Relaxed crystal structures

Sb4(P2Se6)3 (P21/c), relaxed in r2SCAN+rVV10:
{"group": "P2_1/c", "cell": {"a": 9.553, "b": 7.49, "c": 22.884, "beta": 113.64}, "sites": [["Sb", "4e", 0.0531, 0.0906, 0.343], ["Sb", "4e", 0.3896, 0.2129, 0.6422], ["P", "4e", 0.0752, 0.0704, 0.1439], ["P", "4e", 0.2472, 0.6491, 0.6856], ["P", "4e", 0.4229, 0.5477, 0.9513], ["Se", "4e", 0.1255, 0.1526, 0.0608], ["Se", "4e", 0.1483, 0.0537, 0.8811], ["Se", "4e", 0.1491, 0.2258, 0.7176], ["Se", "4e", 0.1578, 0.6498, 0.1077], ["Se", "4e", 0.1985, 0.5766, 0.9575], ["Se", "4e", 0.2242, 0.7487, 0.2698], ["Se", "4e", 0.4327, 0.1423, 0.3829], ["Se", "4e", 0.4739, 0.5356, 0.7025], ["Se", "4e", 0.4823, 0.1834, 0.053]]}

As2P3Se9 (P21/c), relaxed in r2SCAN+rVV10:
{"group": "P2_1/c", "cell": {"a": 9.472, "b": 7.349, "c": 22.612, "beta": 114.54}, "sites": [["As", "4e", 0.0328, 0.0814, 0.3486], ["As", "4e", 0.387, 0.24, 0.6356], ["P", "4e", 0.0691, 0.0752, 0.1429], ["P", "4e", 0.2479, 0.6423, 0.6876], ["P", "4e", 0.4246, 0.5375, 0.9483], ["Se", "4e", 0.1311, 0.153, 0.06], ["Se", "4e", 0.1508, 0.062, 0.8844], ["Se", "4e", 0.137, 0.2126, 0.7165], ["Se", "4e", 0.1599, 0.6482, 0.1082], ["Se", "4e", 0.1946, 0.5716, 0.9541], ["Se", "4e", 0.2288, 0.7521, 0.2723], ["Se", "4e", 0.4455, 0.16, 0.3843], ["Se", "4e", 0.4773, 0.5183, 0.7046], ["Se", "4e", 0.4846, 0.18, 0.0554]]}

Sb2P3Te9 (P21/c), relaxed in r2SCAN+rVV10:
{"group": "P2_1/c", "cell": {"a": 10.07, "b": 7.945, "c": 24.635, "beta": 113.06}, "sites": [["Sb", "4e", 0.0503, 0.0434, 0.3396], ["Sb", "4e", 0.3649, 0.2088, 0.6483], ["P", "4e", 0.0677, 0.0174, 0.1468], ["P", "4e", 0.2479, 0.6661, 0.6842], ["P", "4e", 0.4371, 0.5454, 0.954], ["Te", "4e", 0.1304, 0.1189, 0.0625], ["Te", "4e", 0.1844, 0.1163, 0.8768], ["Te", "4e", 0.1561, 0.2648, 0.7223], ["Te", "4e", 0.1416, 0.6219, 0.1031], ["Te", "4e", 0.1979, 0.623, 0.954], ["Te", "4e", 0.2261, 0.7042, 0.2722], ["Te", "4e", 0.4556, 0.1755, 0.3868], ["Te", "4e", 0.505, 0.517, 0.7084], ["Te", "4e", 0.4441, 0.188, 0.0502]]}

Bi4(P2Se6)3 (P21/c), relaxed in r2SCAN+rVV10:
{"group": "P2_1/c", "cell": {"a": 9.601, "b": 7.463, "c": 22.839, "beta": 113.1}, "sites": [["Bi", "4e", 0.0705, 0.0813, 0.3366], ["Bi", "4e", 0.3872, 0.1848, 0.6474], ["P", "4e", 0.0755, 0.062, 0.1446], ["P", "4e", 0.2456, 0.6583, 0.6863], ["P", "4e", 0.4251, 0.5587, 0.9532], ["Se", "4e", 0.1218, 0.1527, 0.0624], ["Se", "4e", 0.1491, 0.0545, 0.88], ["Se", "4e", 0.1522, 0.2363, 0.7206], ["Se", "4e", 0.1588, 0.6399, 0.1092], ["Se", "4e", 0.2015, 0.5889, 0.9571], ["Se", "4e", 0.2211, 0.7398, 0.2713], ["Se", "4e", 0.4288, 0.1333, 0.3816], ["Se", "4e", 0.4695, 0.5448, 0.7034], ["Se", "4e", 0.4712, 0.1828, 0.0516]]}

Sb2As3Se9 (P21/c), relaxed in r2SCAN+rVV10:
{"group": "P2_1/c", "cell": {"a": 9.631, "b": 7.687, "c": 23.264, "beta": 113.34}, "sites": [["Sb", "4e", 0.0438, 0.0589, 0.3406], ["Sb", "4e", 0.382, 0.2323, 0.6432], ["As", "4e", 0.057, 0.0499, 0.1422], ["As", "4e", 0.2576, 0.6708, 0.6885], ["As", "4e", 0.4209, 0.555, 0.9472], ["Se", "4e", 0.1304, 0.1335, 0.0602], ["Se", "4e", 0.1682, 0.0962, 0.8791], ["Se", "4e", 0.1458, 0.2392, 0.7187], ["Se", "4e", 0.1543, 0.623, 0.1072], ["Se", "4e", 0.1854, 0.6028, 0.952], ["Se", "4e", 0.2341, 0.7104, 0.275], ["Se", "4e", 0.4284, 0.1431, 0.3765], ["Se", "4e", 0.4919, 0.534, 0.7051], ["Se", "4e", 0.4652, 0.1752, 0.052]]}

Sb2As3Se9 (P21/c), relaxed in r2SCAN+rVV10:
{"group": "P2_1/c", "cell": {"a": 9.574, "b": 7.926, "c": 23.103, "beta": 111.06}, "sites": [["Sb", "4e", 0.0744, 0.0506, 0.3483], ["Sb", "4e", 0.3696, 0.2494, 0.6437], ["As", "4e", 0.0786, -0.0062, 0.1498], ["As", "4e", 0.2785, 0.7226, 0.6864], ["As", "4e", 0.4267, 0.5691, 0.95], ["Se", "4e", 0.1448, 0.0848, 0.065], ["Se", "4e", 0.1611, 0.1262, 0.8787], ["Se", "4e", 0.1389, 0.2828, 0.7175], ["Se", "4e", 0.1458, 0.5895, 0.106], ["Se", "4e", 0.19, 0.6091, 0.956], ["Se", "4e", 0.2374, 0.6692, 0.2757], ["Se", "4e", 0.4121, 0.1059, 0.3701], ["Se", "4e", 0.5458, 0.5069, 0.707], ["Se", "4e", 0.4535, 0.1754, 0.0473]]}
